Relaxed surfaces of CuPRbK (P21/m)

Miller indices refer to the conventional cell with roughly a = 6.2 Å, b = 5.8 Å, c = 6.2 Å, beta = 107.1°. A slab's termination, or an adsorbate's site, needn't be the most stable one. Unless it was free, the lattice is the bulk crystal's, which may come from another functional.

A (10-1) slab (6 Cu, 6 K, 6 P and 6 Rb atoms), relaxed in r2SCAN+rVV10:
24
Lattice="5.7496 0 0 0 7.4181 0 0 0 29.6913" pbc="T T F"
Rb 1.437 1.72 7.722
K 4.312 4.871 8.364
P 1.437 5.789 9.74
P 4.312 1.745 9.869
Cu 2.955 7.408 9.898
Cu 5.669 7.408 9.898
K 1.437 2.778 11.169
Rb 4.312 4.82 11.761
Rb 1.437 6.704 13.069
K 4.312 1.407 13.235
P 1.437 2.504 14.563
Cu 0 4.177 14.846
Cu 2.875 4.177 14.846
P 4.312 5.851 15.128
K 1.437 6.948 16.456
Rb 4.312 1.651 16.623
Rb 1.437 3.534 17.931
K 4.312 5.577 18.523
Cu 0.081 0.947 19.793
Cu 2.794 0.947 19.793
P 1.437 6.61 19.822
P 4.312 2.565 19.952
K 1.437 3.483 21.327
Rb 4.312 6.634 21.969

A (20-1) slab (8 Cu, 8 K, 8 P and 8 Rb atoms), relaxed in r2SCAN+rVV10:
32
Lattice="5.7496 0 0 0 11.7902 0 0 0 30.5053" pbc="T T F"
K 4.312 11.188 8.058
P 1.437 10.567 9.647
Rb 1.437 2.863 9.787
Cu 0.004 0.103 10.693
Cu 2.87 0.103 10.693
Rb 4.312 8.666 10.876
K 4.312 4.916 11.275
P 4.312 1.609 11.447
P 1.437 5.265 12.732
Rb 1.437 9.663 13.004
K 1.437 1.879 13.142
Cu 2.878 6.689 13.653
Cu 5.747 6.689 13.653
Rb 4.312 3.606 14.335
K 4.312 11.542 14.253
P 4.312 8.15 14.504
P 1.437 0.179 16.001
Rb 1.437 4.723 16.17
K 1.437 8.578 16.252
Cu 0.003 1.641 16.853
Cu 2.872 1.641 16.853
K 4.312 6.451 17.363
Rb 4.312 10.456 17.501
P 4.312 3.065 17.773
P 1.437 6.721 19.059
K 1.437 3.413 19.231
Rb 1.437 11.453 19.629
Cu 2.879 8.226 19.812
Cu 5.745 8.226 19.812
Rb 4.312 5.467 20.718
P 4.312 9.553 20.858
K 1.437 8.931 22.447

A (100) slab (12 Cu, 12 K, 12 P and 12 Rb atoms), relaxed in r2SCAN+rVV10 with the first 24 atoms held:
48
Lattice="5.7496 0 0 0 11.9827 0 0 0 34.6427" pbc="T T F"
P 1.437 4.767 12.601
P 1.437 10.758 12.601
K 1.437 1.825 14.189
K 4.312 4.222 14.214
K 1.437 7.816 14.189
K 4.312 10.214 14.214
P 4.312 1.28 15.802
P 4.312 7.272 15.802
Rb 1.437 5.093 16.193
Rb 1.437 11.084 16.193
Cu 0 2.034 17.321
Cu 2.875 2.034 17.321
Cu 0 8.025 17.321
Cu 2.875 8.025 17.321
Rb 4.312 4.967 18.449
Rb 4.312 10.958 18.449
P 1.437 2.788 18.84
P 1.437 8.779 18.84
K 1.437 5.837 20.428
K 1.437 11.829 20.428
K 4.312 2.244 20.454
K 4.312 8.235 20.454
P 4.312 5.293 22.041
P 4.312 11.284 22.041
K 4.312 0.601 7.703
Rb 1.437 8.642 8.445
K 1.437 4.536 8.497
P 4.312 9.894 9.38
P 4.312 3.216 9.59
Rb 1.437 1.089 10.016
Cu 0.001 10.216 11.016
Cu 2.874 10.216 11.016
Cu 2.929 3.981 11.173
Cu 5.695 3.981 11.173
Rb 4.312 7.037 11.611
Rb 4.312 0.975 12.239
Rb 1.437 3.093 22.404
Rb 1.437 9.014 23.032
Cu 0.054 0.087 23.47
Cu 2.821 0.087 23.47
Cu 2.876 5.835 23.626
Cu 5.748 5.835 23.626
Rb 4.312 2.979 24.627
P 1.437 0.852 25.052
P 1.437 6.157 25.263
K 4.312 11.515 26.146
Rb 4.312 7.409 26.198
K 1.437 3.467 26.94

A (10-1) slab (8 Cu, 8 K, 8 P and 8 Rb atoms), relaxed in r2SCAN+rVV10 with the first 12 atoms held:
32
Lattice="5.7496 0 0 0 7.4181 0 0 0 34.7304" pbc="T T F"
P 1.437 2.492 14.658
Cu 0 4.177 14.846
Cu 2.875 4.177 14.846
P 4.312 5.863 15.033
K 1.437 6.925 16.364
Rb 4.312 1.642 16.702
Rb 1.437 3.471 18.028
K 4.312 5.607 18.367
P 1.437 6.669 19.697
Cu 0 0.936 19.885
Cu 2.875 0.936 19.885
P 4.312 2.622 20.072
Rb 1.437 1.896 7.797
K 4.312 4.926 8.319
P 1.437 5.782 9.699
Cu 2.938 0.002 9.878
Cu 5.686 0.002 9.878
P 4.312 1.745 9.913
K 1.437 2.79 11.247
Rb 4.312 4.839 11.712
Rb 1.437 6.719 13.019
K 4.312 1.424 13.29
K 1.437 3.689 21.441
Rb 4.312 5.813 21.712
Rb 1.437 0.275 23.018
K 4.312 2.323 23.484
P 1.437 3.368 24.817
Cu 0.064 5.112 24.852
Cu 2.811 5.112 24.852
P 4.312 6.75 25.032
K 1.437 0.188 26.412
Rb 4.312 3.218 26.933
